Crystal record: Hf2PtSi2 (C2/m)

Hf2PtSi2 was modelled from Hf2NiSi2 (C2/m; itself a constructed crystal) by replacing Ni by Pt.

Method
Structure relaxed by r2SCAN in a DFT program. Relaxed separately: the hybrid HSE06, PBEsol and the machine-learned potential PET-OMat-S.

Computing times, on virtual CPUs of a shared AMD EPYC server
Method | k-points | One run
r2SCAN | 10×10×4 | 2.4 min on 1 CPU
PBEsol | 10×10×4 | 87 s on 1 CPU
r2SCAN+rVV10 | 10×10×4 | 91 s on 4 CPUs
HSE06 | 10×10×4 | 70 s on 12 CPUs
PET-OMat-S | n/a | under 1 s on 1 CPU
One run is the wall time to compute the 10-atom cell from scratch, at fixed geometry with those k-points, plus any analysis of its bands, orbitals and charges, which differs between methods.

HSE06 tends to make a metal's bands too wide and its moments too large, so a GGA is often nearer to measurement. The density of states is a broadened average over interpolated bands, and can be 20% or more from the value at the Fermi level itself.

Structure
Monoclinic, C2/m (No. 12), with a = 10.101 Å, b = 3.937 Å, c = 9.451 Å, β = 117.8°
Si 4i (0.6313, 0, 0.065), 4i (0.5285, 0, 0.389)
Pt 4i (0.2855, 0, 0.148)
Hf 4i (0.0133, 0, 0.185), 4i (0.1898, 0, 0.600)

Properties
Formation energy (eV/atom): r2SCAN gives −0.994, HSE06 gives −1.057, PBEsol gives −1.009, PET-OMat-S gives −0.961
Volume per atom (Å³): r2SCAN gives 16.62, HSE06 gives 16.63, PBEsol gives 16.39, PET-OMat-S gives 16.84
Bulk modulus (GPa): r2SCAN gives 180, PBEsol gives 181, PET-OMat-S gives 167
Density of states at E_F (states/eV per atom): r2SCAN gives 0.41, HSE06 gives 0.32, PBEsol gives 0.44
Shear modulus (GPa): r2SCAN gives 75, PBEsol gives 74, PET-OMat-S gives 70
Debye temperature from elasticity (K): r2SCAN gives 324, PBEsol gives 322, PET-OMat-S gives 314
Highest phonon at Γ (cm⁻¹): PBEsol gives 452, PET-OMat-S gives 411

It has no band gap in r2SCAN, and the states at the Fermi level are mainly Hf d. It has none in HSE06 either.

Stability
At 0 K, PBEsol finds no imaginary vibration at the zone centre.